Relaxed point defects in Na3AuGa4Si8O24 (P2)

Each is one defect in a periodic cell, named by the atoms that it adds and removes. Nearby atoms may have rearranged, and its site needn't be the most stable one. Unless it was free, the lattice is the bulk crystal's, which may come from another functional.

One O vacancy (Au2Ga8Na6O47Si16, charge +2), loosely relaxed in r2SCAN:
79
Lattice="-2.9289 0 -9.1439 5.2969 -8.7622 0.0043 -5.2969 -8.7622 -0.0043" pbc="T T T"
Ga -2.863 -12.272 -9.128
Na -2.859 -8.745 -9.095
Na -5.536 -5.228 -9.096
Ga -2.969 -3.499 -9.129
Na 2.356 -8.757 -9.046
Ga -5.458 -10.637 -8.894
O -4.59 -12.129 -8.067
O 0.674 -12.03 -8.1
O -1.976 -10.704 -8.132
O -1.945 -1.863 -8.097
O -4.853 -9.174 -7.936
O 0.404 -9.219 -7.931
O -3.788 -6.833 -7.851
O -2.198 -4.686 -7.86
O -2.194 -13.449 -7.804
O -6.447 -7.056 -7.827
O -1.129 -7.033 -7.827
O 1.525 -6.872 -7.748
Si 0.219 -7.775 -7.296
Si -5.053 -7.718 -7.288
Si -2.409 -6.156 -7.267
Si -2.394 -14.918 -7.25
Si 0.664 -12.137 -6.453
Si -1.961 -10.578 -6.498
Si -1.985 -1.758 -6.459
Si -4.606 -12.16 -6.422
O -0.54 -2.393 -5.959
O -3.265 -11.4 -5.917
O -0.593 -11.231 -5.909
O -2.175 -9.094 -5.947
O 3.132 -9.046 -5.856
O -4.747 -4.852 -5.876
O -3.276 -2.61 -5.931
O 0.543 -4.865 -5.772
O -5.079 -7.624 -5.657
O -2.387 -15.013 -5.574
O 0.206 -7.73 -5.647
O -2.425 -6.361 -5.631
Na -4.271 -9.563 -4.874
Ga 1.088 -6.334 -4.681
Ga -1.45 -16.596 -4.575
Na 1.176 -9.63 -4.597
Ga -1.506 -7.924 -4.635
Ga -4.147 -6.101 -4.605
Au -1.507 -4.372 -4.605
Au -2.118 -13.252 -4.295
O -3.197 -7.742 -3.654
O 2.109 -7.591 -3.56
O -0.503 -15.152 -3.536
O -0.464 -6.4 -3.532
O -0.792 -9.163 -3.317
O -0.91 -0.324 -3.278
O 0.442 -11.462 -3.206
O -2.217 -11.394 -3.187
O -2.265 -2.65 -3.207
O 0.447 -2.441 -3.183
O -3.512 -5.017 -3.128
Si -1.001 -1.78 -2.658
Si 1.734 -12.264 -2.612
Si -0.803 -10.605 -2.647
Si -3.545 -11.072 -2.277
Si -3.177 -7.875 -2.048
Si -0.485 -15.039 -1.896
Si 2.126 -7.802 -1.917
Si -0.542 -6.259 -1.888
O -3.315 -9.516 -1.648
O 1.969 -9.294 -1.363
O -4.489 -7.179 -1.381
O -1.833 -7.207 -1.412
O 3.47 -7.069 -1.346
O 0.845 -6.938 -1.343
O -0.712 -4.802 -1.255
O -0.572 -13.59 -1.227
O 1.751 -12.078 -0.992
O -0.931 -10.73 -1.009
O -0.926 -1.928 -1.028
O -3.577 -11.957 -0.942
Na 2.642 -5.219 -0.067
Ga 2.648 -10.521 -0.006

One O vacancy (Au2Ga8Na6O47Si16, charge +1, atomic moments summing to 0.7 μB), loosely relaxed in r2SCAN:
79
Lattice="-2.9289 0 -9.1439 5.2969 -8.7622 0.0043 -5.2969 -8.7622 -0.0043" pbc="T T T"
Ga -2.852 -12.281 -9.138
Ga -0.271 -10.532 -9.12
Na 2.366 -8.765 -9.055
Na -5.518 -5.232 -9.096
Na -2.803 -8.751 -9.032
Ga -5.433 -10.619 -8.901
O -4.559 -12.119 -8.098
O 0.7 -12.035 -8.116
O -1.954 -10.747 -8.088
O -1.926 -1.89 -8.096
O -2.189 -13.519 -7.869
O -4.812 -9.199 -7.901
O 0.411 -9.243 -7.897
O -6.446 -7.12 -7.89
O 1.501 -6.894 -7.853
O -3.787 -6.847 -7.867
O -2.18 -4.709 -7.891
O -1.156 -7.078 -7.841
Si -2.407 -14.985 -7.294
Si 0.22 -7.777 -7.305
Si -5.052 -7.73 -7.296
Si -2.412 -6.167 -7.269
Si -4.577 -12.213 -6.454
Si 0.692 -12.18 -6.47
Si -1.954 -1.82 -6.455
Si -1.936 -10.653 -6.442
O -4.706 -4.916 -5.973
O -0.498 -2.435 -5.976
O -3.223 -11.52 -5.895
O -0.539 -11.272 -5.898
O -2.156 -9.174 -5.867
O 0.481 -4.938 -5.906
O -3.234 -2.69 -5.933
O 3.162 -9.126 -5.844
O -2.423 -15.186 -5.678
O 0.21 -7.708 -5.664
O -5.082 -7.632 -5.667
O -2.431 -6.386 -5.641
Na -4.264 -9.583 -4.901
Na 1.163 -9.632 -4.683
Ga 1.148 -6.289 -4.674
Ga -1.492 -16.579 -4.616
Ga -1.482 -7.9 -4.632
Ga -4.158 -6.096 -4.63
Au -1.385 -4.362 -4.497
O -0.54 -15.094 -3.571
Au -2.589 -13.407 -3.613
O -3.205 -7.732 -3.644
O 2.081 -7.722 -3.573
O -0.495 -6.385 -3.547
O -0.684 -9.039 -3.27
O -0.901 -0.254 -3.258
O 0.428 -11.401 -3.195
O -4.852 -11.111 -3.172
O -2.229 -11.105 -3.209
O -3.509 -4.948 -3.206
O -2.272 -2.581 -3.209
Si 1.726 -12.213 -2.638
Si -0.785 -10.494 -2.633
Si -1.009 -1.712 -2.648
Si -3.54 -10.963 -2.274
Si -3.204 -7.815 -2.035
Si -0.532 -15.007 -1.93
Si 2.107 -7.833 -1.936
Si -0.541 -6.249 -1.906
O -3.365 -9.425 -1.55
O -4.517 -7.1 -1.399
O -1.865 -7.139 -1.404
O 3.439 -7.056 -1.379
O 0.82 -6.971 -1.362
O -0.615 -13.549 -1.272
O 1.974 -9.301 -1.309
O -0.681 -4.788 -1.266
O 1.754 -12.083 -1.009
O -3.548 -11.898 -0.964
O -0.902 -10.676 -0.997
O -0.927 -1.906 -1.023
Na 2.636 -5.222 -0.082
Ga -0.011 -3.49 -0.001

One Na vacancy (Au2Ga8Na5O48Si16, charge -1), loosely relaxed in r2SCAN:
79
Lattice="-2.9289 0 -9.1439 5.2969 -8.7622 0.0043 -5.2969 -8.7622 -0.0043" pbc="T T T"
Ga -0.226 -10.482 -9.13
Na -0.256 -5.23 -9.128
O -4.634 -12.053 -8.137
O 0.666 -12.083 -8.122
O -1.974 -10.694 -8.13
O -1.972 -1.971 -8.13
O -2.256 -13.501 -7.86
O -4.899 -9.244 -7.883
O -2.239 -4.752 -7.868
O 0.355 -9.302 -7.768
O -1.109 -7.079 -7.806
O -6.383 -7.019 -7.796
O -3.753 -6.941 -7.816
O 1.502 -6.897 -7.817
Si -2.419 -14.984 -7.276
Si -5.054 -7.784 -7.254
Si 0.264 -7.804 -7.256
Si -2.396 -6.218 -7.256
Si 0.687 -12.161 -6.492
Si -4.623 -12.135 -6.506
Si -1.969 -10.564 -6.499
Si -1.983 -1.784 -6.514
O -3.281 -11.394 -5.954
O -3.284 -2.624 -5.951
O -0.58 -2.448 -5.957
O -0.593 -11.271 -5.947
O -2.148 -9.117 -5.85
O 3.147 -9.099 -5.86
O -4.708 -4.882 -5.888
O 0.539 -4.85 -5.88
O -2.444 -15.157 -5.629
O -5.051 -7.678 -5.615
O 0.243 -7.659 -5.611
O -2.428 -6.401 -5.622
Ga -1.462 -16.636 -4.574
Au -1.461 -13.147 -4.572
Na -4.106 -9.602 -4.566
Na 1.183 -9.603 -4.581
Ga -1.462 -7.873 -4.574
Ga -4.099 -6.159 -4.561
Ga 1.175 -6.159 -4.585
Au -1.461 -4.347 -4.573
O -0.478 -15.157 -3.518
O -3.167 -7.66 -3.537
O 2.126 -7.679 -3.534
O -0.495 -6.403 -3.524
O -6.072 -9.097 -3.285
O -0.778 -9.117 -3.295
O 1.784 -4.88 -3.258
O -3.459 -4.848 -3.268
O 0.356 -11.395 -3.193
O -2.331 -11.271 -3.201
O 0.36 -2.621 -3.197
O -2.344 -2.445 -3.19
Si -3.612 -12.16 -2.655
Si 1.7 -12.133 -2.643
Si -0.955 -10.565 -2.648
Si -0.94 -1.782 -2.633
Si -0.503 -14.985 -1.871
Si -3.187 -7.804 -1.893
Si 2.131 -7.784 -1.895
Si -0.526 -6.218 -1.89
O -3.275 -9.302 -1.379
O 3.46 -7.02 -1.352
O -0.666 -13.502 -1.286
O 1.978 -9.244 -1.266
O -1.815 -7.079 -1.341
O -4.424 -6.897 -1.329
O 0.832 -6.94 -1.331
O -0.683 -4.752 -1.28
O -3.59 -12.082 -1.025
O 1.71 -12.052 -1.011
O -0.948 -10.693 -1.017
O -0.95 -1.969 -1.017
Ga 0.002 -12.23 -0.002
Ga -2.696 -10.483 -0.017
Na 0.006 -8.777 -0.002
Na -2.668 -5.228 -0.024
Ga 0.002 -3.461 -0.001

One Ga vacancy (Au2Ga7Na6O48Si16, charge -3), loosely relaxed in r2SCAN:
79
Lattice="-2.9289 0 -9.1439 5.2969 -8.7622 0.0043 -5.2969 -8.7622 -0.0043" pbc="T T T"
Na -2.852 -8.738 -9.082
Ga -2.932 -3.401 -9.059
O -4.595 -11.766 -8.287
O 0.646 -12.033 -8.077
O -1.97 -10.706 -8.107
O -2.059 -1.804 -8.06
O -2.259 -13.515 -8.031
O 0.395 -9.252 -7.931
O -4.823 -9.167 -7.886
O -6.364 -7.052 -7.93
O -1.102 -7.032 -7.813
O 1.595 -7.037 -7.773
O -3.736 -6.843 -7.836
O -2.205 -4.675 -7.812
Si -2.372 -14.955 -7.338
Si -5.023 -7.707 -7.269
Si 0.239 -7.82 -7.231
Si -2.378 -6.155 -7.224
Si -4.67 -12.03 -6.685
O 0.55 -4.847 -6.702
Si -2.012 -10.601 -6.464
Si 0.632 -12.154 -6.427
Si -2.028 -1.78 -6.437
O -3.336 -11.43 -5.983
O -0.61 -2.457 -5.995
O -0.651 -11.287 -5.907
O -4.715 -4.885 -5.913
O -3.332 -2.609 -5.896
O -2.065 -15.091 -5.774
O -2.248 -9.153 -5.844
O 3.156 -9.087 -5.814
O 0.122 -7.893 -5.646
O -5.018 -7.675 -5.64
O -2.474 -6.414 -5.618
Au -0.131 -5.234 -4.871
Ga -1.446 -16.623 -4.552
Na -4.114 -9.616 -4.574
Na 1.185 -9.528 -4.569
Ga -1.483 -7.862 -4.593
Ga -4.113 -6.097 -4.575
Au -2.791 -13.989 -4.275
O -0.453 -15.177 -3.527
O 2.246 -7.89 -3.496
O -3.208 -7.675 -3.51
O -0.862 -6.327 -3.372
O 0.398 -11.374 -3.251
O -5.98 -9.153 -3.305
O -0.788 -9.086 -3.326
O -2.324 -11.213 -3.152
O -3.511 -4.884 -3.238
O 0.402 -2.671 -3.165
O -2.282 -2.524 -3.241
Si 1.733 -12.154 -2.715
Si -0.904 -10.542 -2.709
Si -0.92 -1.839 -2.683
Si -3.559 -12.029 -2.465
O 1.824 -4.845 -2.44
Si -0.55 -14.918 -1.921
Si 2.13 -7.819 -1.912
Si -3.202 -7.706 -1.881
Si -0.556 -6.191 -1.808
O 0.776 -7.033 -1.369
O -0.724 -13.438 -1.333
O -3.402 -9.166 -1.264
O 3.471 -7.034 -1.327
O -4.487 -6.841 -1.314
O 1.971 -9.252 -1.213
O -1.86 -7.051 -1.221
O 1.719 -12.032 -1.065
O -0.872 -10.568 -1.086
O -0.671 -4.753 -1.114
O -0.961 -1.944 -1.039
O -3.635 -11.763 -0.864
Ga 0.001 -12.164 -0.086
Na 5.218 -8.738 -0.065
Ga 2.647 -10.529 0
Ga -2.649 -10.338 -0.003
Na -2.649 -5.181 -0.004
Na 2.647 -5.127 0

One Ga vacancy (Au2Ga7Na6O48Si16, charge -2, atomic moments summing to 0.9 μB), loosely relaxed in r2SCAN:
79
Lattice="-2.9289 0 -9.1439 5.2969 -8.7622 0.0043 -5.2969 -8.7622 -0.0043" pbc="T T T"
Na -2.854 -8.743 -9.081
Ga -2.929 -3.398 -9.058
O -4.601 -11.783 -8.284
O 0.651 -12.032 -8.079
O -1.975 -10.705 -8.112
O -2.038 -1.808 -8.06
O -2.266 -13.513 -8.031
O 0.393 -9.265 -7.922
O -4.826 -9.17 -7.868
O -6.361 -7.049 -7.919
O -1.097 -7.025 -7.817
O 1.586 -7.031 -7.786
O -3.725 -6.846 -7.805
O -2.189 -4.665 -7.817
Si -2.377 -14.956 -7.356
Si -5.02 -7.705 -7.257
Si 0.237 -7.827 -7.245
Si -2.366 -6.141 -7.23
Si -4.658 -12.01 -6.687
O 0.573 -4.837 -6.649
Si -2.008 -10.597 -6.472
Si 0.631 -12.151 -6.429
Si -2.02 -1.794 -6.435
O -3.328 -11.429 -5.969
O -0.614 -2.493 -5.972
O -0.647 -11.277 -5.906
O -2.258 -9.14 -5.866
O -4.72 -4.885 -5.915
O -3.328 -2.614 -5.9
O -2.108 -15.109 -5.777
O 3.176 -9.099 -5.811
O 0.115 -7.872 -5.65
O -5.012 -7.649 -5.622
O -2.384 -6.325 -5.6
Au -0.078 -5.314 -4.872
Na -4.113 -9.618 -4.575
Na 1.184 -9.529 -4.57
Ga -1.507 -7.9 -4.596
Ga -4.113 -6.071 -4.575
Ga -1.421 -16.663 -4.55
Au -2.848 -14.075 -4.274
O -0.544 -15.087 -3.545
O 2.254 -7.872 -3.492
O -3.215 -7.648 -3.529
O -0.82 -6.347 -3.368
O -5.968 -9.14 -3.284
O -0.809 -9.098 -3.328
O 0.395 -11.378 -3.247
O -2.319 -11.252 -3.175
O -3.504 -4.883 -3.237
O 0.395 -2.67 -3.178
O -2.285 -2.512 -3.241
Si 1.734 -12.151 -2.713
Si -0.912 -10.556 -2.711
Si -0.923 -1.835 -2.675
Si -3.57 -12.009 -2.464
O 1.798 -4.835 -2.492
Si -0.563 -14.903 -1.915
Si 2.132 -7.827 -1.897
Si -3.206 -7.705 -1.894
Si -0.551 -6.194 -1.789
O 0.784 -7.029 -1.356
O -0.741 -13.428 -1.327
O -3.398 -9.17 -1.283
O 3.465 -7.026 -1.324
O -4.499 -6.845 -1.345
O 1.974 -9.265 -1.22
O -1.864 -7.049 -1.231
O 1.715 -12.032 -1.064
O -0.892 -10.572 -1.086
O -0.664 -4.751 -1.114
O -0.955 -1.942 -1.035
O -3.629 -11.781 -0.867
Ga -0.001 -12.161 -0.087
Na 5.22 -8.742 -0.064
Ga 2.648 -10.536 0.001
Ga -2.649 -10.333 -0.003
Na -2.65 -5.165 -0.004
Na 2.647 -5.123 0

One Si vacancy (Au2Ga8Na6O48Si15, charge -4), loosely relaxed in r2SCAN:
79
Lattice="-2.9289 0 -9.1439 5.2969 -8.7622 0.0043 -5.2969 -8.7622 -0.0043" pbc="T T T"
Ga -0.241 -10.544 -9.135
Na -2.936 -8.881 -9.136
O -4.528 -12.125 -8.191
O 0.674 -12.049 -8.139
O -1.958 -10.719 -8.122
O -2.115 -1.729 -8.078
O -2.153 -13.537 -7.899
O -4.866 -9.301 -7.89
O 0.411 -9.243 -7.872
O -6.325 -7.077 -7.794
O -3.681 -7.012 -7.805
O -1.028 -6.985 -7.811
O 1.648 -7.001 -7.835
O -2.257 -4.715 -7.817
Si 0.303 -7.771 -7.277
Si -2.33 -14.98 -7.24
Si -4.989 -7.844 -7.241
Si -2.369 -6.188 -7.246
Si -4.594 -12.264 -6.573
Si 0.654 -12.202 -6.501
Si -1.987 -10.625 -6.467
Si -1.992 -1.869 -6.478
O -0.677 -2.758 -6.154
O 0.763 -5.024 -6.067
O -3.35 -11.379 -6.006
O -0.627 -11.347 -5.963
O -4.713 -4.943 -5.99
O -2.101 -9.122 -5.923
O -3.33 -2.658 -5.925
O -1.993 -0.477 -5.699
O -2.343 -15.209 -5.617
O -4.991 -7.734 -5.609
O 0.303 -7.71 -5.646
O -2.397 -6.378 -5.628
Na 1.222 -9.656 -4.59
Ga -1.479 -7.884 -4.602
Ga 1.266 -6.243 -4.613
Ga -4.079 -6.068 -4.598
Ga -1.381 -16.62 -4.529
Na -3.998 -9.669 -4.423
Au -0.79 -4.309 -3.935
O -0.478 -15.054 -3.58
O -2.286 -10.891 -3.553
O 2.161 -7.865 -3.572
O -3.191 -7.653 -3.566
O -0.657 -6.423 -3.64
O -0.005 -2.455 -3.578
O 0.283 -11.441 -3.259
O -0.621 -9.011 -3.308
O -3.447 -4.789 -3.317
Au -3.016 -12.706 -3.202
O 2.747 -10.967 -3.189
O -6.065 -8.889 -3.042
Si -0.964 -10.496 -2.769
O 1.402 -5.664 -2.763
Si 1.657 -12.084 -2.711
Si -1.066 -1.672 -2.702
Si -0.529 -14.921 -1.955
Si -0.295 -6.139 -1.993
Si 2.109 -7.792 -1.927
Si -3.123 -7.668 -1.925
O -1.785 -6.913 -1.451
O 3.447 -6.976 -1.378
O -4.45 -6.837 -1.377
O -0.652 -13.482 -1.292
O -3.301 -9.101 -1.259
O 0.687 -7.262 -1.275
O 2.091 -9.242 -1.225
O 1.701 -12.055 -1.061
O -0.951 -10.655 -1.123
O -0.587 -4.815 -1.116
O -0.977 -1.961 -1.079
O -3.588 -11.911 -0.849
Na -5.341 -8.749 -0.177
Na 2.552 -5.105 -0.203
Ga -2.703 -10.497 -0.099
Ga 0.085 -3.407 -0.054
Ga 0.025 -12.235 -0.038
Na -2.565 -5.234 -0.046

One Si vacancy (Au2Ga8Na6O48Si15, charge -3, atomic moments summing to 0.9 μB), loosely relaxed in r2SCAN:
79
Lattice="-2.9289 0 -9.1439 5.2969 -8.7622 0.0043 -5.2969 -8.7622 -0.0043" pbc="T T T"
Ga -0.239 -10.566 -9.137
Na -2.894 -8.829 -9.101
O -4.539 -12.097 -8.187
O 0.683 -12.06 -8.149
O -1.954 -10.734 -8.115
O -2.04 -1.834 -8.129
O -2.172 -13.536 -7.899
O -4.858 -9.296 -7.867
O 0.433 -9.265 -7.887
O -6.345 -7.08 -7.79
O -3.703 -6.985 -7.814
O -1.052 -7.029 -7.816
O 1.625 -6.992 -7.835
O -2.223 -4.726 -7.844
Si 0.294 -7.796 -7.29
Si -2.347 -14.979 -7.236
Si -4.999 -7.831 -7.239
Si -2.375 -6.192 -7.248
Si -4.583 -12.266 -6.563
Si 0.664 -12.207 -6.508
Si -1.977 -10.641 -6.465
Si -1.967 -1.882 -6.499
O 0.748 -5.023 -6.052
O -0.645 -2.735 -6.127
O -3.309 -11.437 -5.964
O -0.608 -11.342 -5.954
O -4.704 -4.945 -5.995
O -3.31 -2.659 -5.958
O -2.115 -9.146 -5.903
O -1.997 -0.461 -5.77
O 0.287 -7.734 -5.658
O -2.366 -15.19 -5.607
O -5.001 -7.716 -5.606
O -2.401 -6.388 -5.631
Na 1.23 -9.666 -4.624
Ga -1.495 -7.899 -4.599
Ga 1.212 -6.304 -4.637
Ga -4.09 -6.075 -4.6
Ga -1.397 -16.609 -4.55
Na -4.047 -9.658 -4.473
Au -0.883 -4.304 -3.976
O -0.656 -6.429 -3.661
O -0.495 -15.041 -3.581
O 2.145 -7.852 -3.577
O -3.192 -7.672 -3.559
O -0.012 -2.467 -3.575
O -2.324 -10.748 -3.414
O -0.561 -8.982 -3.309
O -3.457 -4.792 -3.325
O 0.254 -11.451 -3.245
O 2.73 -10.968 -3.195
O -6.106 -8.894 -3.063
Au -3.101 -12.512 -3.003
O 1.409 -5.548 -2.885
Si 1.643 -12.091 -2.713
Si -0.92 -10.436 -2.728
Si -1.08 -1.679 -2.708
Si -0.528 -14.924 -1.955
Si -0.312 -6.15 -2.017
Si 2.133 -7.831 -1.933
Si -3.121 -7.687 -1.919
O -1.77 -6.932 -1.458
O 3.447 -6.989 -1.385
O -4.446 -6.841 -1.383
O -0.674 -13.482 -1.292
O 0.741 -7.208 -1.315
O 2.073 -9.262 -1.218
O -3.298 -9.107 -1.219
O -0.577 -4.812 -1.156
O 1.7 -12.065 -1.062
O -0.919 -10.627 -1.086
O -0.966 -1.973 -1.085
O -3.537 -11.956 -0.908
Na -5.319 -8.759 -0.154
Ga -2.653 -10.495 -0.083
Na 2.608 -5.174 -0.099
Ga 0.079 -3.434 -0.066
Ga 0.033 -12.242 -0.035
Na -2.563 -5.243 -0.048

One interstitial O atom (Au2Ga8Na6O49Si16, charge -2), loosely relaxed in r2SCAN:
81
Lattice="-2.9289 0 -9.1439 5.2969 -8.7622 0.0043 -5.2969 -8.7622 -0.0043" pbc="T T T"
Na -2.971 -8.811 -9.136
O -4.613 -12.007 -8.205
O -1.964 -10.67 -8.153
O 0.656 -12.003 -8.118
O -1.985 -1.864 -8.112
O 0.391 -9.209 -7.956
O -2.264 -13.522 -7.923
O -4.881 -9.24 -7.87
O 1.535 -6.949 -7.93
O -2.25 -4.691 -7.862
O -6.392 -7.055 -7.847
O -1.122 -7.015 -7.831
O -3.772 -6.887 -7.811
Si -2.429 -14.996 -7.312
Si -5.044 -7.774 -7.261
Si 0.241 -7.762 -7.314
Si -2.409 -6.162 -7.271
Si -4.576 -12.183 -6.578
Si 0.672 -12.026 -6.497
Si -1.981 -10.481 -6.523
Si -1.935 -1.826 -6.49
O 0.592 -4.969 -6.193
O -3.293 -11.328 -6.033
O -0.495 -10.975 -6.007
O -0.575 -2.581 -5.981
O -2.208 -9.022 -5.907
O -3.241 -2.647 -5.935
O 0.493 -13.501 -5.833
O -2.077 -0.4 -5.817
O -2.493 -15.35 -5.725
O 0.233 -7.682 -5.678
O -5.047 -7.628 -5.63
O -2.449 -6.318 -5.635
Au -1.381 -13.198 -4.879
Ga 1.219 -6.113 -4.681
Ga -1.443 -16.66 -4.557
Na 1.18 -9.579 -4.577
Ga -1.442 -7.826 -4.582
Ga -4.117 -6.161 -4.56
Au -1.363 -4.384 -4.518
Na -3.964 -9.706 -4.388
O -3.242 -13.266 -4.098
O -3.151 -7.628 -3.556
O -0.41 -6.344 -3.589
O -0.473 -15.243 -3.508
O 2.148 -7.659 -3.536
O -0.814 -9.143 -3.374
O -6.011 -9.185 -3.332
O -3.532 -4.868 -3.279
O 0.345 -11.391 -3.221
O 0.317 -2.789 -3.178
O -2.347 -2.5 -3.198
O -2.4 -11.245 -3.098
Si -3.613 -12.395 -2.664
Si 1.668 -12.154 -2.67
Si -0.991 -10.581 -2.693
Si -0.925 -1.863 -2.667
O 1.267 -5.162 -2.087
Si -0.533 -14.981 -1.896
Si 2.101 -7.834 -1.9
Si -3.075 -7.647 -1.903
Si -0.246 -5.998 -1.898
O -1.728 -6.904 -1.465
O 2.047 -9.347 -1.383
O -0.746 -13.497 -1.333
O -3.274 -9.099 -1.259
O 0.705 -7.251 -1.289
O 3.477 -7.1 -1.345
O -4.419 -6.833 -1.335
O -0.909 -10.646 -1.05
O -0.883 -4.682 -1.13
O 1.674 -12.077 -1.034
O -3.594 -11.874 -1.008
O -0.93 -1.907 -1.031
Ga -0.022 -12.225 -0.055
Ga -2.658 -10.461 -0.074
Na -5.291 -8.753 -0.095
Na 2.593 -5.159 -0.073
Ga 2.658 -10.523 -0.034
Na -2.676 -5.236 -0.017
Ga 0.024 -3.437 -0.047

One interstitial O atom (Au2Ga8Na6O49Si16, charge -1, atomic moments summing to 0.9 μB), loosely relaxed in r2SCAN:
81
Lattice="-2.9289 0 -9.1439 5.2969 -8.7622 0.0043 -5.2969 -8.7622 -0.0043" pbc="T T T"
O -4.622 -12.016 -8.197
O -1.976 -10.675 -8.158
O 0.653 -12.007 -8.121
O -1.993 -1.854 -8.116
O -2.258 -13.524 -7.929
O -4.865 -9.25 -7.859
O 0.364 -9.251 -7.901
O -6.379 -7.066 -7.858
O 1.558 -6.99 -7.89
O -1.1 -7.013 -7.826
O -3.76 -6.89 -7.81
O -2.249 -4.686 -7.848
Si -2.406 -15.002 -7.337
Si -5.029 -7.78 -7.262
Si 0.242 -7.783 -7.294
Si -2.395 -6.166 -7.271
Si -4.61 -12.174 -6.572
Si 0.68 -12.049 -6.51
Si -2.009 -10.497 -6.535
Si -1.955 -1.794 -6.495
O 0.582 -4.952 -6.141
O -3.3 -11.36 -6.013
O -0.599 -11.154 -5.961
O -0.596 -2.55 -5.978
O -2.173 -9.043 -5.904
O -3.276 -2.603 -5.935
O 0.485 -13.522 -5.828
O 3.197 -9.115 -5.832
O -2.406 -15.212 -5.705
O 0.258 -7.682 -5.659
O -5.042 -7.63 -5.628
O -2.434 -6.332 -5.635
Au -1.413 -13.218 -4.915
Ga 1.192 -6.134 -4.673
Ga -1.428 -16.662 -4.553
Ga -1.437 -7.835 -4.572
Ga -4.083 -6.178 -4.561
Na 1.199 -9.581 -4.54
Au -1.375 -4.374 -4.52
Na -3.989 -9.687 -4.42
O -3.183 -13.315 -4.041
O -3.154 -7.645 -3.561
O 2.153 -7.633 -3.552
O -0.428 -6.346 -3.589
O -0.501 -15.163 -3.544
O -0.797 -9.146 -3.368
O -6.017 -9.164 -3.321
O -3.518 -4.876 -3.28
O 0.336 -11.424 -3.236
O 0.34 -2.757 -3.191
O -2.342 -2.495 -3.207
O -2.368 -11.272 -3.127
Si 1.677 -12.159 -2.675
Si -0.977 -10.582 -2.687
Si -0.92 -1.853 -2.669
Si -3.609 -12.362 -2.65
O 1.228 -5.132 -2.13
Si -0.536 -14.964 -1.909
Si 2.102 -7.819 -1.909
Si -3.081 -7.661 -1.907
Si -0.276 -6.004 -1.902
O -1.739 -6.907 -1.468
O 2.053 -9.331 -1.39
O 3.475 -7.079 -1.357
O -4.435 -6.847 -1.362
O -0.742 -13.486 -1.335
O -3.268 -9.111 -1.262
O 0.712 -7.227 -1.295
O -0.876 -4.684 -1.119
O 1.677 -12.066 -1.04
O -3.585 -11.873 -1.005
O -0.908 -10.649 -1.048
O -0.93 -1.906 -1.034
Ga -0.026 -12.22 -0.058
Ga -2.653 -10.457 -0.061
Na -5.295 -8.756 -0.106
Na 2.588 -5.161 -0.087
Ga 2.652 -10.523 -0.047
Na -0.035 -8.798 -0.003
Na -2.678 -5.238 -0.041
Ga 0.024 -3.432 -0.04

One interstitial Na atom (Au2Ga8Na7O48Si16, charge +1), loosely relaxed in r2SCAN:
81
Lattice="-2.9289 0 -9.1439 5.2969 -8.7622 0.0043 -5.2969 -8.7622 -0.0043" pbc="T T T"
Ga -2.911 -12.161 -9.14
Ga -0.235 -10.536 -9.121
Na -0.227 -5.186 -9.096
Ga -2.91 -3.525 -9.141
Na -7.527 -8.659 -8.211
O 0.688 -12.07 -8.114
O -4.6 -12.014 -8.128
O -1.936 -10.625 -8.119
O -1.95 -2.053 -8.075
O 0.585 -9.202 -7.954
O -5.028 -9.197 -7.881
O -2.213 -4.766 -7.853
O -2.226 -13.388 -7.825
O -1.042 -7.068 -7.804
O -3.681 -6.985 -7.799
O 1.627 -6.89 -7.81
O -6.316 -6.887 -7.733
Si 0.33 -7.772 -7.259
Si -2.37 -14.841 -7.195
Si -5.005 -7.745 -7.219
Si -2.344 -6.232 -7.241
Si -4.557 -12.175 -6.497
Si 0.693 -12.183 -6.481
Si -1.947 -10.546 -6.481
Si -1.943 -1.919 -6.438
O -0.544 -11.221 -5.959
O 0.686 -4.923 -5.965
O -3.251 -11.377 -5.944
O -2.12 -9.091 -5.858
O -4.738 -4.906 -5.894
O -3.265 -2.701 -5.894
O -0.546 -2.563 -5.895
O -2.096 -0.409 -5.895
O -2.397 -15.163 -5.589
O -5.021 -7.705 -5.584
O 0.289 -7.691 -5.623
O -2.398 -6.394 -5.599
Ga -1.448 -16.674 -4.569
Au -1.443 -13.107 -4.569
Na 1.184 -9.622 -4.586
Ga -1.446 -7.879 -4.567
Ga -4.106 -6.174 -4.563
Ga 1.212 -6.172 -4.574
Au -1.454 -4.437 -4.583
Na -4.076 -9.625 -4.549
O -0.499 -15.165 -3.55
O 2.128 -7.702 -3.552
O -3.181 -7.693 -3.514
O -0.492 -6.392 -3.539
O -0.77 -9.087 -3.273
O 0.363 -11.373 -3.192
O -2.345 -11.216 -3.176
O -3.587 -4.928 -3.17
O 1.853 -4.903 -3.249
O 0.375 -2.702 -3.243
O -2.338 -2.582 -3.242
O -0.803 -0.413 -3.245
Si -3.582 -12.182 -2.658
Si -0.942 -10.544 -2.654
Si -0.949 -1.922 -2.699
Si 1.665 -12.181 -2.638
Si -0.522 -14.841 -1.944
Si -3.221 -7.771 -1.878
Si 2.112 -7.745 -1.918
Si -0.547 -6.228 -1.898
O 3.426 -6.892 -1.402
O -0.667 -13.39 -1.311
O 2.123 -9.199 -1.257
O -1.85 -7.066 -1.335
O 0.793 -6.976 -1.338
O -4.519 -6.89 -1.331
O -0.68 -4.762 -1.288
O -3.475 -9.203 -1.183
O -0.941 -2.049 -1.062
O -3.578 -12.07 -1.025
O 1.708 -12.015 -1.007
O -0.952 -10.625 -1.015
Na 4.639 -8.655 -0.923
Ga -2.656 -10.538 -0.019
Na 0.022 -8.753 0.001
Na -2.658 -5.186 -0.037
